Relaxed crystal structures

BiSeBr (P3m1), relaxed in r2SCAN+rVV10:
{"group": "P3m1", "cell": {"a": 4.125, "c": 6.429}, "sites": [["Bi", "1a", 0, 0, 0], ["Se", "1c", "2/3", "1/3", 0.2399], ["Br", "1b", "1/3", "2/3", 0.6994]]}

KBiSe2 (Fdd2), relaxed in r2SCAN+rVV10:
{"group": "Fdd2", "cell": {"a": 9.106, "b": 12.515, "c": 8.891}, "sites": [["K", "8a", 0, 0, 0], ["Bi", "8a", 0, 0, 0.4774], ["Se", "16b", 0.0263, 0.2334, 0.527]]}

NaBiSe2 (Fdd2), relaxed in r2SCAN+rVV10:
{"group": "Fdd2", "cell": {"a": 8.366, "b": 12.028, "c": 8.426}, "sites": [["Na", "8a", 0, 0, 0], ["Bi", "8a", 0, 0, 0.4795], ["Se", "16b", 0.0063, 0.2441, 0.5081]]}

KNaBiSbSe4 (C2), relaxed in r2SCAN+rVV10:
{"group": "C2", "cell": {"a": 8.847, "b": 8.56, "c": 7.523, "beta": 125.63}, "sites": [["K", "2a", 0, 0, 0], ["Sb", "2a", 0, 0.4863, 0], ["Na", "2b", 0, 0.7554, 0.5], ["Bi", "2b", 0, 0.2333, 0.5], ["Se", "4c", 0.2542, 0.5216, 0.4697], ["Se", "4c", 0.2899, 0.7846, 0.0187]]}

NaCaBiSe3 (Cm), relaxed in r2SCAN+rVV10:
{"group": "Cm", "cell": {"a": 13.982, "b": 4.182, "c": 5.923, "beta": 114.7}, "sites": [["Bi", "2a", 0, 0, 0.03], ["Ca", "2a", 0.3305, 0, 0.3386], ["Na", "2a", 0.6621, 0, 0.6752], ["Se", "2a", 0.9931, 0, 0.4905], ["Se", "2a", 0.3395, 0, 0.8486], ["Se", "2a", 0.6657, 0, 0.1782]]}

LiCaBiSe3 (Cm), relaxed in r2SCAN+rVV10:
{"group": "Cm", "cell": {"a": 13.685, "b": 4.132, "c": 5.827, "beta": 115.37}, "sites": [["Bi", "2a", 0, 0, 0.03], ["Ca", "2a", 0.3356, 0, 0.358], ["Li", "2a", 0.6574, 0, 0.6836], ["Se", "2a", 0.0066, 0, 0.5252], ["Se", "2a", 0.3326, 0, 0.8554], ["Se", "2a", 0.6678, 0, 0.189]]}

NaCaBiSeS2 (Imm2), relaxed in r2SCAN+rVV10:
{"group": "Imm2", "cell": {"a": 4.058, "b": 5.764, "c": 12.34}, "sites": [["Na", "2a", 0, 0, 0], ["Ca", "2a", 0, 0, 0.346], ["Bi", "2a", 0, 0, 0.6701], ["Se", "2b", 0, 0.5, 0.6752], ["S", "2b", 0, 0.5, 0.0056], ["S", "2b", 0, 0.5, 0.3282]]}

LiCa2BiSe4 (Pm), relaxed in r2SCAN+rVV10:
{"group": "Pm", "cell": {"a": 8.332, "b": 4.154, "c": 5.856, "beta": 89.78}, "sites": [["Bi", "1a", 0, 0, 0.02], ["Li", "1b", 0.2689, 0.5, 0.5007], ["Ca", "1a", 0.4853, 0, -0.0036], ["Ca", "1b", 0.7337, 0.5, 0.4914], ["Se", "1a", -0.0068, 0, 0.4814], ["Se", "1b", 0.237, 0.5, -0.0122], ["Se", "1a", 0.4862, 0, 0.4956], ["Se", "1b", 0.7396, 0.5, -0.0082]]}

NaCaBiSe3 (C2/m), relaxed in r2SCAN+rVV10:
{"group": "C2/m", "cell": {"a": 7.273, "b": 12.537, "c": 7.305, "beta": 109.42}, "sites": [["Ca", "2b", 0, 0.5, 0], ["Ca", "2c", 0, 0, 0.5], ["Na", "4h", 0, 0.6704, 0.5], ["Bi", "4g", 0, 0.1661, 0], ["Se", "4i", 0.2416, 0, 0.2448], ["Se", "8j", 0.2514, 0.335, 0.2447]]}

NaCaBiSe3 (Cc), relaxed in r2SCAN+rVV10:
{"group": "Cc", "cell": {"a": 13.368, "b": 5.931, "c": 8.362, "beta": 108.23}, "sites": [["Bi", "4a", 0, 0.0227, 0], ["Ca", "4a", 0.3306, -0.002, 0.1654], ["Na", "4a", 0.6623, 0.0018, 0.3311], ["Se", "4a", 0.9934, 0.4881, 0.9969], ["Se", "4a", 0.3394, 0.4983, 0.1697], ["Se", "4a", 0.6658, 0.5017, 0.333]]}
